Relaxed surfaces of TaNbO5 (Cc)

Miller indices refer to the conventional cell with roughly a = 12.8 Å, b = 4.9 Å, c = 5.5 Å, beta = 104.6°. A slab's termination, or an adsorbate's site, needn't be the most stable one. Unless it was free, the lattice is the bulk crystal's, which may come from another functional.

A (100) slab (4 Nb, 20 O and 4 Ta atoms), relaxed in r2SCAN+rVV10 with the first 12 atoms held:
28
Lattice="4.8573 0 0 0 5.5268 0 0 0 26.1617" pbc="T T F"
O 2.71 1.425 11.329
O 2.147 4.189 11.329
Nb 1.173 0.129 11.705
Nb 3.684 2.893 11.705
O 0.358 2.004 12.53
O 4.5 4.767 12.53
O 2.084 0.301 13.632
O 2.774 3.064 13.632
Ta 1.236 2.11 14.433
Ta 3.621 4.873 14.433
O 4.585 0.862 14.821
O 0.272 3.626 14.821
O 4.724 1.935 7.391
O 0.134 4.699 7.391
Ta 1.085 0.672 8.185
O 2.304 2.176 8.22
Ta 3.772 3.435 8.185
O 2.554 4.939 8.22
O 0.5 0.575 9.977
O 4.358 3.338 9.977
O 1.941 1.757 16.165
O 2.916 4.521 16.165
O 0.125 0.225 17.939
O 4.732 2.989 17.939
Nb 1.354 1.642 17.962
Nb 3.503 4.406 17.962
O 2.606 0.51 18.761
O 2.251 3.274 18.761

A (111) slab (8 Nb, 40 O and 8 Ta atoms), relaxed in r2SCAN+rVV10 with the first 24 atoms held:
56
Lattice="6.8368 0 0 -0.4146 7.3462 0 0 0 27.4934" pbc="T T F"
O 1.942 6.868 11.297
Ta 4.142 2.675 11.599
O 5.866 6.243 11.595
Ta 3.95 6.321 11.569
O 4.475 0.917 12.014
O 0.519 1.509 12.145
Nb 0.442 7.127 12.519
Nb 0.62 3.506 12.575
O 5.552 3.512 12.594
O 2.645 2.889 12.875
O 3.599 5.798 13.295
O 1.033 5.21 13.435
O 2.234 0.331 14.058
O 6.086 7.1 14.18
O 0.631 2.636 14.601
O 4.555 2.011 14.899
Ta 2.639 2.089 14.873
Ta 2.416 5.79 14.903
O 2.75 4.031 15.318
O 5.63 4.624 15.45
Nb 5.968 2.895 15.823
O 3.826 6.626 15.898
Nb 5.731 6.621 15.879
O 0.919 6.004 16.18
O 5.57 1.531 7.381
O 2.695 0.82 7.549
O 5.625 5.424 7.843
O 3.653 3.638 7.998
Ta 5.529 3.315 8.211
O 0.668 3.387 8.179
Ta 5.383 7.217 8.325
O 1.943 5.768 8.81
Nb 2.39 0.397 9.184
Nb 2.148 3.998 9.164
O 0.424 0.337 9.292
O 4.021 7.18 9.576
O 5.404 2.809 9.929
O 2.812 2.114 10.093
O 3.596 4.582 10.725
O 1.004 3.964 10.853
O 2.314 1.58 16.582
O 6.551 0.976 16.708
O 0.541 3.454 17.376
O 4.78 2.772 17.58
O 5.595 5.701 17.709
Ta 1.164 1.604 18.248
Ta 0.892 5.24 18.268
O 0.942 7.131 18.518
O 2.777 5.092 18.636
O 2.661 1.987 19.278
Nb 4.645 2.138 19.271
Nb 4.606 5.503 19.267
O 6.539 1.86 19.46
O 4.297 7.228 19.742
O -0.149 5.045 19.764
O 4.509 3.721 20.22

A (001) slab (4 Nb, 20 O and 4 Ta atoms), relaxed in r2SCAN+rVV10 with the first 12 atoms held:
28
Lattice="4.8573 0 0 2.4287 6.3909 0 0 0 25.9332" pbc="T T F"
O 2.071 2.159 10.987
Ta 1.193 0.346 11.573
Nb 3.602 3.183 11.637
O 2.909 4.958 11.646
O 4.512 1.363 12.293
O 5.139 3.875 12.796
O 2.156 0.355 13.137
O 2.786 2.861 13.66
Ta 3.665 1.047 14.246
Nb 6.113 3.884 14.31
O 6.806 5.659 14.319
O 5.202 2.064 14.965
O 4.983 2.183 7.396
O 2.549 1.193 8.277
O 6.374 4.451 8.399
Nb 1.099 2.533 8.744
Ta 6.047 6.237 9.001
O 0.345 0.61 9.631
O 4.531 3.141 10.041
O 5.143 5.918 10.511
O 4.565 4.679 15.392
O 2.739 1.07 15.833
O 2.083 3.589 16.256
Nb 3.66 4.382 16.904
Ta 1.331 1.711 17.131
O 3.319 6.193 17.452
O 4.749 3.052 17.611
O 2.331 2.049 18.49

A (11-1) slab (6 Nb, 30 O and 6 Ta atoms), relaxed in r2SCAN+rVV10 with the first 16 atoms held:
42
Lattice="6.8368 0 0 3.0364 6.7022 0 0 0 26.3714" pbc="T T F"
O 7.661 5.395 11.072
O 4.782 5.426 11.678
O 2.54 3.313 11.915
O 6.806 3.096 12.463
O 4.547 1.323 12.644
Nb 6.452 1.341 12.653
Nb 7.999 4.739 12.714
O 1.64 0.942 13.211
O 9.5 5.901 13.173
Ta 3.137 2.165 13.635
Ta 4.671 5.541 13.667
O 6.587 5.502 13.739
O 4.32 3.751 13.895
O 1.754 3.516 14.451
O 6.351 1.432 14.693
O 3.471 1.462 15.3
O 6.057 2.469 7.074
O 0.802 0.465 8.379
O 5.058 0.079 8.464
Nb 6.291 1.771 8.601
O 5.853 5.169 9.047
O 7.971 3.141 9.12
Nb 7.7 5.181 9.188
O 2.96 4.813 9.523
O 4.722 2.608 9.674
Ta 4.408 6.172 9.972
Ta 2.943 2.834 10.098
O 2.585 1.021 10.203
O 6.825 0.697 10.876
O 4.299 6.134 15.455
O 8.514 5.847 16.131
Nb 8.168 4.074 16.246
Nb 6.709 0.75 16.43
O 6.381 4.225 16.621
O 1.353 2.066 16.883
Ta 3.394 1.692 17.147
O 3.211 3.729 17.186
O 5.262 1.692 17.34
Ta 4.839 5.091 17.686
O 3.005 0.036 17.824
O 3.452 6.394 17.932
O 5.094 4.386 19.229
